Relaxed structures from a DFT study of S on Ge's site at the extrinsic stacking fault on (111) in Ge (Fd-3m)

They can include metastable forms, forms that only their symmetry keeps from distorting, and reference structures, such as a clean host or a free molecule. Many lattices were held, and may come from another functional. Learned potentials proposed many of the starting structures, and made any amorphous part.

A periodic cell with the fault and a point defect at one site (167 Ge and 1 S atoms), relaxed in r2SCAN:
168
Lattice="12.0491 -6.9566 0 0 13.9131 0 0 0 22.9983" pbc="T T T"
Ge 6.025 -3.479 2.434
Ge 10.038 -3.478 2.436
Ge 0.001 0.002 2.437
Ge 4.015 0.005 2.434
Ge 8.03 0.002 2.437
Ge 12.048 0.003 2.434
Ge 2.011 3.477 2.434
Ge 6.021 3.477 2.433
Ge 10.042 3.479 2.434
Ge 4.015 6.955 2.438
Ge 8.032 6.959 2.435
Ge 2.006 10.435 2.436
Ge 8.032 -4.637 3.257
Ge 2.011 -1.158 3.252
Ge 6.021 -1.159 3.251
Ge 10.04 -1.157 3.253
Ge 0.001 2.323 3.252
Ge 4.017 2.321 3.257
Ge 8.032 2.323 3.251
Ge 2.005 5.796 3.251
Ge 6.026 5.796 3.251
Ge 10.042 5.799 3.252
Ge 0 9.277 3.257
Ge 4.017 9.276 3.253
Ge 8.031 -4.638 5.716
Ge 12.044 -4.631 5.71
Ge 6.02 -1.165 5.708
Ge 10.035 -1.156 5.711
Ge 4.016 2.32 5.725
Ge 8.035 2.326 5.708
Ge 12.047 2.319 5.716
Ge 1.999 5.799 5.709
Ge 6.03 5.798 5.709
Ge 10.044 5.801 5.711
Ge 4.015 9.271 5.711
Ge 2.01 12.749 5.71
Ge 10.043 -5.795 6.534
Ge 8.03 -2.316 6.534
Ge 12.044 -2.315 6.532
Ge 1.995 1.153 6.529
Ge 6.038 1.152 6.526
Ge 10.036 1.162 6.535
Ge 8.036 4.642 6.531
Ge 4.016 4.655 6.527
Ge 2.008 8.116 6.534
Ge 6.023 8.114 6.535
Ge 0.002 11.597 6.534
Ge 4.016 11.591 6.531
Ge 10.041 -5.795 9.01
Ge 8.029 -2.319 9.009
Ge 12.04 -2.313 9.012
Ge 1.918 1.111 8.984
Ge 6.107 1.11 8.982
Ge 10.036 1.162 9.011
Ge 8.038 4.643 9.01
Ge 4.011 4.737 8.983
Ge 2.005 8.117 9.009
Ge 6.021 8.113 9.011
Ge 0 11.597 9.01
Ge 4.015 11.587 9.011
Ge 8.032 -4.637 9.831
Ge 12.034 -4.627 9.846
Ge 6.022 -1.175 9.844
Ge 10.029 -1.155 9.835
Ge 8.042 2.33 9.844
Ge 12.048 2.321 9.831
Ge 1.991 5.807 9.845
Ge 6.036 5.803 9.844
Ge 10.048 5.803 9.836
Ge 4.013 9.266 9.835
Ge 2.008 12.74 9.846
S 4.009 2.321 9.852
Ge 8.031 -4.637 12.287
Ge 12.039 -4.642 12.297
Ge 6.032 -1.162 12.296
Ge 10.04 -1.16 12.29
Ge 4.01 2.319 12.346
Ge 8.037 2.315 12.296
Ge 12.047 2.321 12.288
Ge 2.007 5.809 12.296
Ge 6.021 5.807 12.296
Ge 10.038 5.798 12.29
Ge 4.013 9.279 12.29
Ge 1.997 12.751 12.297
Ge 10.033 -3.477 13.118
Ge 4.014 -0.017 13.109
Ge 8.035 -0.001 13.121
Ge 12.043 0.004 13.116
Ge 1.99 3.489 13.11
Ge 6.033 3.486 13.108
Ge 10.041 3.48 13.116
Ge 4.014 6.963 13.122
Ge 8.033 6.96 13.116
Ge 12.042 6.955 13.123
Ge 2.004 10.432 13.118
Ge 6.022 10.432 13.116
Ge 10.037 -3.479 15.598
Ge 4.013 -0.002 15.595
Ge 8.031 -0.001 15.602
Ge 12.046 0.001 15.596
Ge 2.003 3.479 15.595
Ge 6.022 3.478 15.592
Ge 10.038 3.477 15.597
Ge 4.013 6.957 15.602
Ge 8.029 6.957 15.597
Ge 12.045 6.956 15.603
Ge 2.004 10.434 15.598
Ge 6.022 10.434 15.596
Ge 12.045 -4.638 16.421
Ge 6.023 -1.16 16.42
Ge 10.04 -1.16 16.42
Ge 4.014 2.319 16.413
Ge 8.031 2.318 16.419
Ge 12.047 2.319 16.42
Ge 2.006 5.799 16.42
Ge 6.022 5.799 16.419
Ge 10.038 5.797 16.42
Ge 4.014 9.277 16.42
Ge 8.03 9.275 16.421
Ge 2.005 12.753 16.421
Ge 12.047 -4.638 18.878
Ge 2.007 -1.159 18.878
Ge 6.023 -1.159 18.877
Ge 10.039 -1.159 18.878
Ge 4.015 2.319 18.874
Ge 8.031 2.319 18.877
Ge 12.047 2.319 18.879
Ge 2.007 5.797 18.878
Ge 6.023 5.796 18.877
Ge 10.04 5.797 18.878
Ge 4.015 9.275 18.878
Ge 8.031 9.275 18.879
Ge 10.04 -5.797 19.697
Ge 4.016 -2.319 19.697
Ge 8.032 -2.319 19.696
Ge 2.008 1.16 19.695
Ge 6.023 1.16 19.694
Ge 10.04 1.16 19.697
Ge -0.001 4.638 19.697
Ge 4.015 4.637 19.695
Ge 8.032 4.638 19.696
Ge 2.007 8.117 19.697
Ge 6.023 8.115 19.696
Ge -0.001 11.595 19.697
Ge 10.04 -5.797 22.157
Ge 4.015 -2.319 22.156
Ge 8.032 -2.318 22.156
Ge 12.047 -2.318 22.156
Ge 2.007 1.16 22.154
Ge 6.023 1.16 22.154
Ge 10.039 1.16 22.156
Ge 4.015 4.638 22.154
Ge 8.032 4.638 22.155
Ge 12.048 4.639 22.156
Ge 2.008 8.117 22.156
Ge 6.022 8.116 22.156
Ge 6.024 -3.478 22.974
Ge 10.04 -3.477 22.975
Ge 0 0.002 22.976
Ge 4.016 0.001 22.973
Ge 8.031 0.001 22.976
Ge 2.008 3.479 22.974
Ge 6.024 3.479 22.973
Ge 10.041 3.479 22.974
Ge -0.001 6.958 22.974
Ge 4.015 6.956 22.977
Ge 8.032 6.957 22.974
Ge 2.008 10.436 22.975

A periodic cell with the fault and a point defect at one site (167 Ge and 1 S atoms), relaxed in r2SCAN:
168
Lattice="12.0491 -6.9566 0 0 13.9131 0 0 0 22.9983" pbc="T T T"
Ge 10.048 -3.485 0.003
Ge 4.023 -0.008 2.432
Ge 8.04 -0.009 2.439
Ge 12.045 -0.006 2.437
Ge 2.007 3.474 2.45
Ge 6.041 3.476 2.428
Ge 10.047 3.48 2.438
Ge 4.015 6.945 2.437
Ge 8.032 6.957 2.437
Ge 2.015 10.416 2.429
Ge 6.032 10.427 2.439
Ge 10.06 -3.493 2.472
Ge 0 13.912 2.45
Ge 4.03 2.317 3.235
Ge 2.013 12.739 3.234
Ge 6.03 -1.166 3.257
Ge 10.046 -1.167 3.272
Ge 0.027 2.301 3.321
Ge 8.045 2.313 3.253
Ge 2.003 5.795 3.261
Ge 6.028 5.792 3.254
Ge 10.038 5.798 3.261
Ge 0.004 9.27 3.255
Ge 4.025 9.264 3.253
Ge 8.039 9.27 3.272
Ge 8.042 -4.643 5.731
Ge 6.036 -1.169 5.716
Ge 10.047 -1.169 5.731
Ge 4.079 2.332 5.693
Ge 8.054 2.315 5.709
Ge 1.988 5.79 5.718
Ge 6.035 5.792 5.713
Ge 10.033 5.812 5.719
Ge 0.007 9.262 5.713
Ge 4.027 9.252 5.709
Ge 2.025 12.684 5.693
Ge 12.036 -4.634 5.814
Ge 2.081 1.113 6.437
Ge 6.059 1.149 6.539
Ge 10.052 1.155 6.543
Ge 4.012 4.648 6.518
Ge 8.038 4.63 6.54
Ge 12.035 4.631 6.518
Ge 2.016 8.109 6.541
Ge 6.033 8.105 6.543
Ge 4.041 11.564 6.538
Ge 8.038 -2.325 6.554
Ge 12.045 -2.305 6.609
Ge 10.024 8.108 6.61
S 2.865 0.66 8.623
Ge 8.038 -2.326 9.036
Ge 6.127 1.151 9.015
Ge 10.071 1.179 9.02
Ge 3.946 4.64 8.991
Ge 8.034 4.646 9.019
Ge 12.009 4.692 8.991
Ge 2.003 8.106 9.02
Ge 6.023 8.077 9.019
Ge 4.075 11.505 9.014
Ge 10.086 -5.711 9.087
Ge 11.993 -2.401 9.086
Ge 6.034 -1.168 9.843
Ge 10.043 -1.141 9.845
Ge 0.226 2.189 9.76
Ge 4.133 2.317 9.822
Ge 8.091 2.343 9.85
Ge 1.93 5.785 9.839
Ge 5.998 5.756 9.838
Ge 10.01 5.865 9.839
Ge 0.023 9.312 9.838
Ge 8.016 9.258 9.846
Ge 2.067 12.647 9.821
Ge 4.025 9.209 9.851
Ge 11.966 -4.591 12.203
Ge 6.021 -1.159 12.297
Ge 1.979 -1.088 12.291
Ge 10.017 -1.148 12.298
Ge 3.937 2.306 12.292
Ge 8.015 2.332 12.299
Ge 12.026 2.332 12.292
Ge 1.994 5.797 12.293
Ge 6 5.809 12.292
Ge 10.032 5.807 12.293
Ge 3.995 9.282 12.3
Ge 8.009 9.288 12.298
Ge 12.008 -6.885 13.103
Ge 10.007 -3.462 13.136
Ge 4.014 -0.001 13.124
Ge 8.019 0.015 13.123
Ge 12.033 0.005 13.111
Ge 1.922 3.474 13.105
Ge 5.981 3.482 13.081
Ge 10.019 3.494 13.123
Ge 3.989 6.963 13.123
Ge 8.018 6.964 13.112
Ge 6.002 10.436 13.123
Ge 1.982 10.467 13.081
Ge 12.031 -6.941 15.585
Ge 10.005 -3.461 15.608
Ge 3.999 0.007 15.605
Ge 8.015 0.009 15.602
Ge 12.031 0.01 15.594
Ge 1.983 3.482 15.586
Ge 5.992 3.479 15.577
Ge 10.022 3.488 15.601
Ge 3.996 6.963 15.6
Ge 8.013 6.962 15.595
Ge 6.005 10.441 15.602
Ge 1.988 10.458 15.577
Ge 12.021 -4.624 16.416
Ge 6.011 -1.154 16.425
Ge 1.986 -1.145 16.418
Ge 10.024 -1.146 16.429
Ge 3.991 2.327 16.418
Ge 8.008 2.331 16.411
Ge 12.036 2.33 16.412
Ge 1.989 5.8 16.416
Ge 6.006 5.799 16.412
Ge 10.027 5.809 16.416
Ge 3.992 9.287 16.411
Ge 8.01 9.279 16.43
Ge 12.033 -4.632 18.875
Ge 1.996 -1.154 18.878
Ge 6.016 -1.158 18.885
Ge 10.031 -1.15 18.885
Ge 4.002 2.321 18.878
Ge 8.016 2.327 18.873
Ge 12.04 2.325 18.874
Ge 1.994 5.797 18.876
Ge 6.011 5.796 18.874
Ge 10.031 5.804 18.876
Ge 3.998 9.28 18.872
Ge 8.017 9.275 18.885
Ge 10.031 -5.793 19.702
Ge 8.028 -2.319 19.705
Ge 12.037 -2.317 19.702
Ge 1.993 1.165 19.697
Ge 6.014 1.162 19.696
Ge 10.029 1.17 19.694
Ge 4.004 4.639 19.697
Ge 8.024 4.644 19.693
Ge 12.039 4.643 19.697
Ge 1.996 8.116 19.694
Ge 6.007 8.117 19.694
Ge 4.006 11.597 19.696
Ge 8.036 -2.324 22.168
Ge 12.044 -2.321 22.162
Ge 2.002 1.159 22.158
Ge 6.022 1.157 22.155
Ge 10.035 1.164 22.155
Ge 4.009 4.634 22.158
Ge 8.031 4.641 22.153
Ge 12.046 4.64 22.159
Ge 2.001 8.111 22.153
Ge 6.014 8.113 22.155
Ge 10.037 8.116 22.162
Ge 4.014 11.591 22.155
Ge 12.046 -6.954 22.985
Ge 4.014 -0.002 22.971
Ge 8.032 -0.002 22.978
Ge 12.042 0 22.976
Ge 2.002 3.475 22.985
Ge 6.025 3.478 22.969
Ge 10.039 3.482 22.977
Ge 4.01 6.952 22.977
Ge 8.026 6.958 22.976
Ge 2.006 10.43 22.969
Ge 6.023 10.432 22.978

A periodic cell with the fault and a point defect at one site (167 Ge and 1 S atoms), relaxed in r2SCAN:
168
Lattice="12.0491 -6.9566 0 0 13.9131 0 0 0 22.9983" pbc="T T T"
Ge 6.028 -3.48 2.438
Ge 10.041 -3.476 2.435
Ge 0.003 -0.001 2.444
Ge 4.019 -0.001 2.444
Ge 8.036 0 2.438
Ge 2.011 3.477 2.444
Ge 6.034 3.481 2.43
Ge 10.046 3.477 2.439
Ge 0.002 6.956 2.438
Ge 4.02 6.955 2.439
Ge 8.037 6.957 2.439
Ge 2.013 10.429 2.435
Ge 8.036 -4.637 3.255
Ge 2.011 -1.161 3.256
Ge 6.029 -1.162 3.255
Ge 10.043 -1.159 3.254
Ge 0.003 2.318 3.257
Ge 4.024 2.321 3.251
Ge 8.038 2.32 3.252
Ge 2.011 5.798 3.256
Ge 6.031 5.797 3.252
Ge 10.043 5.795 3.256
Ge 0.005 9.273 3.255
Ge 4.021 9.273 3.254
Ge 8.033 -4.637 5.712
Ge 12.038 -4.63 5.716
Ge 6.031 -1.163 5.711
Ge 10.041 -1.157 5.711
Ge 4.042 2.33 5.708
Ge 8.042 2.319 5.709
Ge 2.011 5.8 5.712
Ge 6.033 5.799 5.71
Ge 10.041 5.794 5.712
Ge 0.004 9.27 5.712
Ge 4.022 9.269 5.711
Ge 2.013 12.734 5.715
Ge 2.021 1.162 6.411
Ge 4.027 -2.326 6.534
Ge 8.039 -2.32 6.538
Ge 6.038 1.155 6.531
Ge 10.046 1.159 6.536
Ge 0.002 4.645 6.535
Ge 4.023 4.646 6.532
Ge 8.036 4.635 6.538
Ge 12.047 4.632 6.535
Ge 2.014 8.117 6.539
Ge 6.03 8.114 6.535
Ge 10.039 8.112 6.535
Ge 4.034 -2.327 9.008
Ge 8.045 -2.326 9.018
Ge 6.035 1.143 9.006
S 2.017 1.16 9.018
Ge 10.041 1.157 9.015
Ge 4.01 4.649 9.006
Ge 8.026 4.63 9.018
Ge 12.037 4.635 9.009
Ge 0.005 4.651 9.009
Ge 2.012 8.124 9.019
Ge 6.026 8.111 9.014
Ge 10.036 8.1 9.009
Ge 8.039 -4.642 9.843
Ge 6.034 -1.169 9.848
Ge 10.044 -1.16 9.845
Ge 8.031 2.314 9.844
Ge 2.008 5.804 9.849
Ge 6.023 5.792 9.844
Ge 10.035 5.79 9.849
Ge 0.002 9.278 9.843
Ge 4.021 9.273 9.845
Ge 11.99 -4.6 9.864
Ge 4.084 2.355 9.86
Ge 2.014 12.679 9.862
Ge 8.039 -4.643 12.296
Ge 2.01 -1.16 12.308
Ge 6.034 -1.167 12.301
Ge 10.046 -1.163 12.297
Ge 0.004 2.315 12.309
Ge 4.012 2.312 12.308
Ge 8.032 2.314 12.296
Ge 2.01 5.802 12.302
Ge 6.023 5.793 12.296
Ge 10.037 5.791 12.303
Ge 0.002 9.277 12.297
Ge 4.02 9.275 12.297
Ge 10.041 -3.479 13.125
Ge 4.024 -0.009 13.121
Ge 8.038 -0.004 13.124
Ge 2.008 3.482 13.122
Ge 6.025 3.475 13.12
Ge 10.04 3.472 13.124
Ge 12.045 6.95 13.121
Ge 0 6.957 13.123
Ge 4.019 6.956 13.124
Ge 8.031 6.953 13.124
Ge 2.011 10.429 13.124
Ge 6.029 10.428 13.123
Ge 10.038 -3.48 15.61
Ge 4.016 -0.004 15.603
Ge 8.035 -0.003 15.606
Ge 2.009 3.474 15.603
Ge 6.026 3.475 15.607
Ge 10.041 3.473 15.605
Ge -0.001 6.954 15.605
Ge 4.019 6.954 15.606
Ge 8.032 6.953 15.605
Ge 2.009 10.427 15.61
Ge 6.025 10.429 15.604
Ge 0.002 13.91 15.603
Ge 6.027 -1.163 16.422
Ge 10.043 -1.161 16.43
Ge 0 2.317 16.426
Ge 4.018 2.315 16.425
Ge 8.035 2.316 16.429
Ge 2.01 5.795 16.423
Ge 6.026 5.794 16.429
Ge 10.042 5.794 16.422
Ge 0 9.271 16.43
Ge 4.019 9.271 16.43
Ge 8.032 9.271 16.43
Ge 2.01 12.749 16.425
Ge 2.011 -1.161 18.883
Ge 6.026 -1.161 18.879
Ge 10.045 -1.16 18.885
Ge 0.003 2.317 18.884
Ge 4.019 2.316 18.883
Ge 8.035 2.316 18.885
Ge 2.01 5.794 18.879
Ge 6.025 5.795 18.885
Ge 10.046 5.797 18.878
Ge 0 9.274 18.885
Ge 4.02 9.274 18.885
Ge 8.034 9.272 18.886
Ge 10.045 -5.799 19.7
Ge 4.02 -2.319 19.7
Ge 8.035 -2.32 19.696
Ge 2.011 1.158 19.703
Ge 6.027 1.157 19.7
Ge 10.043 1.158 19.704
Ge 0.004 4.636 19.701
Ge 4.018 4.635 19.7
Ge 8.038 4.638 19.696
Ge 2.011 8.113 19.696
Ge 6.027 8.114 19.704
Ge 0.003 11.594 19.7
Ge 10.044 -5.799 22.16
Ge 4.019 -2.32 22.16
Ge 8.035 -2.32 22.155
Ge 2.011 1.158 22.162
Ge 6.027 1.157 22.159
Ge 10.043 1.158 22.163
Ge 0.003 4.636 22.16
Ge 4.018 4.636 22.159
Ge 8.038 4.638 22.155
Ge 2.011 8.114 22.155
Ge 6.027 8.113 22.163
Ge 0.003 11.593 22.16
Ge 6.029 -3.48 22.978
Ge 10.043 -3.478 22.974
Ge 0.004 -0.001 22.982
Ge 4.02 -0.001 22.982
Ge 8.036 -0.002 22.978
Ge 2.012 3.477 22.982
Ge 6.031 3.479 22.971
Ge 10.045 3.478 22.979
Ge 0.004 6.956 22.978
Ge 4.019 6.955 22.979
Ge 8.037 6.956 22.979
Ge 2.012 10.432 22.974

A periodic cell with the fault and a point defect at one site (167 Ge and 1 S atoms), relaxed in r2SCAN:
168
Lattice="12.0491 -6.9566 0 0 13.9131 0 0 0 22.9983" pbc="T T T"
Ge 6.044 -3.462 2.429
Ge 0.002 0 2.431
Ge 8.048 0.008 2.442
Ge 4.056 0.074 2.449
Ge 2.093 3.475 2.449
Ge 6.056 3.496 2.42
Ge 10.062 3.481 2.429
Ge 0.025 6.964 2.429
Ge 4.032 6.964 2.442
Ge 8.046 6.973 2.429
Ge 10.083 -3.475 2.469
Ge 2.032 10.468 2.47
Ge 8.05 -4.624 3.249
Ge 0.021 9.282 3.249
Ge 2.039 -1.087 3.259
Ge 6.034 -1.148 3.256
Ge 10.066 -1.148 3.256
Ge 0.079 2.308 3.258
Ge 8.057 2.332 3.251
Ge 4.099 2.366 3.348
Ge 2.023 5.799 3.256
Ge 6.049 5.81 3.251
Ge 10.045 5.799 3.253
Ge 4.039 9.29 3.257
Ge 11.933 -4.638 5.734
Ge 10.065 -1.197 5.714
Ge 6.054 -1.091 5.714
Ge 8.051 2.305 5.708
Ge 12.044 2.256 5.702
Ge 2.083 5.788 5.714
Ge 6.023 5.819 5.708
Ge 10.029 5.79 5.711
Ge 3.997 9.314 5.714
Ge 7.976 9.301 5.702
Ge 1.95 12.652 5.734
Ge 3.794 2.19 5.793
Ge 8.031 -2.308 6.535
Ge 10.047 1.124 6.534
Ge 5.983 1.248 6.466
Ge 4.073 4.557 6.466
Ge 8.026 4.633 6.52
Ge 11.992 4.553 6.541
Ge 2.017 8.109 6.535
Ge 5.998 8.137 6.535
Ge 9.94 8.108 6.54
Ge 4.056 -2.263 6.563
Ge 0.069 4.643 6.563
S 1.154 0.665 6.933
Ge 6.042 1.154 8.944
Ge 4.021 4.655 8.944
Ge 4.031 -2.321 9.035
Ge 8.028 -2.323 9.013
Ge 10.035 1.15 9.012
Ge 8.027 4.634 9.001
Ge 12.025 4.61 9.016
Ge 0.006 4.651 9.035
Ge 2.002 8.113 9.013
Ge 6.014 8.115 9.012
Ge 10.006 8.108 9.016
Ge 1.938 1.118 9.121
Ge 4.031 2.326 9.741
Ge 10.031 -1.162 9.84
Ge 6.031 -1.142 9.835
Ge 8.024 2.315 9.823
Ge 12.038 2.299 9.845
Ge 2.027 5.793 9.834
Ge 6.017 5.79 9.823
Ge 10.029 5.79 9.837
Ge 4.01 9.267 9.84
Ge 8.01 9.275 9.845
Ge 11.984 -4.621 9.86
Ge 1.991 12.688 9.86
Ge 3.991 2.304 12.231
Ge 12.038 -4.635 12.313
Ge 6.029 -1.156 12.288
Ge 10.039 -1.162 12.294
Ge 8.028 2.316 12.278
Ge 12.042 2.31 12.296
Ge 2.014 5.798 12.288
Ge 6.02 5.793 12.278
Ge 10.037 5.794 12.291
Ge 4.014 9.274 12.294
Ge 8.022 9.272 12.296
Ge 2.005 12.742 12.314
Ge 6.018 -3.475 13.116
Ge 10.025 -3.477 13.123
Ge 4.017 0.001 13.104
Ge 8.033 0.002 13.115
Ge 2.01 3.478 13.104
Ge 6.006 3.467 13.082
Ge 10.033 3.475 13.112
Ge 0 6.949 13.116
Ge 4.019 6.955 13.115
Ge 8.026 6.95 13.112
Ge 12.043 6.952 13.116
Ge 2.001 10.42 13.123
Ge 6.025 -3.475 15.596
Ge 10.04 -3.477 15.601
Ge 0.003 0.001 15.595
Ge 4.02 0.004 15.589
Ge 8.037 0.002 15.595
Ge 2.014 3.479 15.589
Ge 6.019 3.474 15.572
Ge 10.041 3.479 15.593
Ge 0.004 6.955 15.596
Ge 4.021 6.959 15.595
Ge 8.034 6.956 15.593
Ge 2.009 10.433 15.602
Ge 8.033 -4.638 16.419
Ge 2.014 -1.157 16.415
Ge 6.03 -1.156 16.419
Ge 10.045 -1.157 16.421
Ge 0.006 2.322 16.415
Ge 4.02 2.321 16.417
Ge 8.031 2.322 16.41
Ge 2.015 5.799 16.419
Ge 6.027 5.793 16.41
Ge 10.047 5.8 16.414
Ge 0.001 9.275 16.419
Ge 4.021 9.277 16.422
Ge 8.04 -4.635 18.878
Ge 2.02 -1.153 18.875
Ge 6.036 -1.155 18.882
Ge 10.051 -1.156 18.88
Ge 0.012 2.325 18.874
Ge 4.026 2.324 18.878
Ge 8.038 2.326 18.87
Ge 2.018 5.804 18.881
Ge 6.034 5.798 18.87
Ge 10.055 5.804 18.871
Ge 0.007 9.279 18.878
Ge 4.025 9.282 18.88
Ge 10.054 -5.79 19.693
Ge 4.027 -2.311 19.699
Ge 8.048 -2.317 19.703
Ge 2.019 1.165 19.696
Ge 6.035 1.165 19.699
Ge 10.047 1.165 19.694
Ge 0.012 4.642 19.699
Ge 4.027 4.643 19.698
Ge 8.049 4.647 19.684
Ge 2.018 8.127 19.703
Ge 6.033 8.117 19.694
Ge 0.013 11.6 19.693
Ge 8.055 4.65 22.139
Ge 10.058 -5.788 22.153
Ge 4.033 -2.302 22.16
Ge 8.056 -2.316 22.168
Ge 2.029 1.17 22.157
Ge 6.041 1.172 22.158
Ge 10.053 1.167 22.153
Ge 0.024 4.643 22.16
Ge 4.036 4.645 22.158
Ge 2.024 8.134 22.168
Ge 6.038 8.122 22.153
Ge 0.017 11.603 22.154
Ge 6.04 -3.47 22.971
Ge 10.073 -3.476 22.993
Ge 0.019 0.01 22.969
Ge 4.034 0.015 22.987
Ge 8.049 0.007 22.98
Ge 2.031 3.485 22.987
Ge 6.056 3.496 22.967
Ge 10.059 3.488 22.968
Ge 0.015 6.965 22.971
Ge 4.031 6.966 22.98
Ge 8.051 6.966 22.968
Ge 2.027 10.46 22.994

A periodic cell with the fault and a point defect at one site (167 Ge and 1 S atoms), relaxed in r2SCAN:
168
Lattice="12.0491 -6.9566 0 0 13.9131 0 0 0 22.9983" pbc="T T T"
Ge 10.009 -3.462 2.421
Ge 4.013 0.001 2.432
Ge 8.018 0.015 2.43
Ge 12.033 0.007 2.444
Ge 1.923 3.474 2.45
Ge 10.022 3.494 2.43
Ge 3.991 6.963 2.43
Ge 8.016 6.964 2.443
Ge 6.003 10.438 2.43
Ge 12.008 -6.884 2.451
Ge 5.982 3.481 2.47
Ge 1.984 10.467 2.472
Ge 8.009 -4.625 3.253
Ge 11.968 -4.592 3.35
Ge 6.02 -1.157 3.254
Ge 1.978 -1.088 3.26
Ge 10.017 -1.147 3.253
Ge 3.938 2.308 3.26
Ge 8.017 2.332 3.25
Ge 12.028 2.333 3.259
Ge 1.994 5.798 3.257
Ge 6 5.807 3.258
Ge 10.031 5.807 3.257
Ge 3.997 9.281 3.251
Ge 6.035 -1.165 5.713
Ge 10.043 -1.138 5.709
Ge 4.13 2.318 5.736
Ge 8.092 2.345 5.704
Ge 1.933 5.789 5.714
Ge 5.999 5.758 5.716
Ge 10.01 5.865 5.715
Ge 4.026 9.212 5.704
Ge 0.023 9.314 5.717
Ge 8.016 9.261 5.709
Ge 2.066 12.651 5.735
Ge 0.225 2.191 5.796
Ge 10.085 -5.71 6.467
Ge 11.994 -2.398 6.467
Ge 8.039 -2.324 6.519
Ge 6.127 1.154 6.541
Ge 10.071 1.181 6.536
Ge 8.035 4.648 6.535
Ge 2.004 8.108 6.536
Ge 6.023 8.08 6.537
Ge 4.075 11.508 6.542
Ge 3.947 4.643 6.564
Ge 12.01 4.694 6.564
S 2.861 0.664 6.934
Ge 12.046 -2.303 8.946
Ge 10.024 8.11 8.946
Ge 8.039 -2.323 9.001
Ge 6.06 1.152 9.017
Ge 10.053 1.157 9.013
Ge 8.039 4.632 9.014
Ge 12.035 4.634 9.037
Ge 4.012 4.65 9.036
Ge 2.016 8.112 9.015
Ge 6.033 8.107 9.013
Ge 4.042 11.567 9.018
Ge 2.08 1.116 9.122
Ge 12.035 -4.631 9.742
Ge 8.042 -4.642 9.824
Ge 6.037 -1.167 9.838
Ge 10.049 -1.167 9.824
Ge 8.054 2.318 9.845
Ge 1.989 5.792 9.837
Ge 6.035 5.794 9.842
Ge 10.033 5.814 9.836
Ge 0.007 9.265 9.841
Ge 4.027 9.255 9.846
Ge 4.08 2.335 9.862
Ge 2.025 12.687 9.862
Ge 0.028 2.302 12.231
Ge 8.04 -4.643 12.279
Ge 6.031 -1.165 12.292
Ge 10.048 -1.166 12.279
Ge 4.03 2.319 12.315
Ge 8.046 2.313 12.298
Ge 2.005 5.796 12.29
Ge 6.029 5.792 12.295
Ge 10.039 5.798 12.289
Ge 0.005 9.272 12.295
Ge 4.026 9.264 12.298
Ge 2.013 12.739 12.316
Ge 6.033 -3.484 13.113
Ge 10.06 -3.492 13.083
Ge 4.023 -0.007 13.118
Ge 8.04 -0.009 13.113
Ge 12.047 -0.005 13.116
Ge 2.007 3.475 13.105
Ge 6.041 3.476 13.125
Ge 10.048 3.479 13.118
Ge 4.017 6.946 13.118
Ge 8.033 6.956 13.116
Ge 2.016 10.417 13.125
Ge -0.001 13.912 13.105
Ge 10.045 -3.486 15.574
Ge 4.012 -0.002 15.597
Ge 8.03 -0.004 15.594
Ge 12.043 -0.001 15.596
Ge 2 3.475 15.591
Ge 6.023 3.475 15.603
Ge 10.039 3.479 15.598
Ge 4.011 6.951 15.598
Ge 8.027 6.954 15.596
Ge 12.044 6.957 15.591
Ge 2.006 10.43 15.603
Ge 6.022 10.432 15.594
Ge 8.034 -4.638 16.412
Ge 12.045 -4.639 16.419
Ge 6.019 -1.161 16.416
Ge 10.038 -1.167 16.411
Ge 4.01 2.318 16.416
Ge 8.032 2.315 16.42
Ge 12.045 2.317 16.423
Ge 2.001 5.796 16.421
Ge 6.02 5.795 16.423
Ge 10.035 5.797 16.421
Ge 4.015 9.271 16.421
Ge 2.002 12.753 16.417
Ge 12.036 -4.636 18.88
Ge 6.007 -1.156 18.872
Ge 10.029 -1.162 18.871
Ge 4.001 2.322 18.876
Ge 8.022 2.318 18.879
Ge 12.037 2.321 18.882
Ge 1.994 5.801 18.883
Ge 6.011 5.798 18.881
Ge 10.027 5.798 18.883
Ge 4.006 9.276 18.88
Ge 8.024 9.279 18.872
Ge 1.993 12.756 18.876
Ge 8.014 -2.313 19.686
Ge 12.036 -2.316 19.7
Ge 1.995 1.162 19.698
Ge 6.009 1.163 19.694
Ge 10.03 1.158 19.695
Ge 4.002 4.639 19.7
Ge 8.016 4.636 19.704
Ge 12.037 4.641 19.701
Ge 1.997 8.124 19.705
Ge 6.016 8.119 19.695
Ge 10.028 8.118 19.7
Ge 4.001 11.597 19.695
Ge 8.008 -2.309 22.141
Ge 12.027 -2.314 22.16
Ge 1.984 1.168 22.159
Ge 6.005 1.166 22.154
Ge 10.024 1.163 22.154
Ge 3.991 4.64 22.161
Ge 8.007 4.639 22.169
Ge 12.03 4.652 22.162
Ge 1.99 8.131 22.17
Ge 6.009 8.121 22.155
Ge 10.021 8.126 22.16
Ge 3.996 11.601 22.155
Ge 12.029 -6.944 22.989
Ge 10.008 -3.463 22.968
Ge 3.996 0.008 22.97
Ge 8.012 0.007 22.969
Ge 12.032 0.008 22.982
Ge 1.985 3.484 22.988
Ge 5.992 3.478 22.994
Ge 10.024 3.484 22.972
Ge 4 6.962 22.972
Ge 8.014 6.961 22.981
Ge 6.005 10.443 22.97
Ge 1.989 10.458 22.996
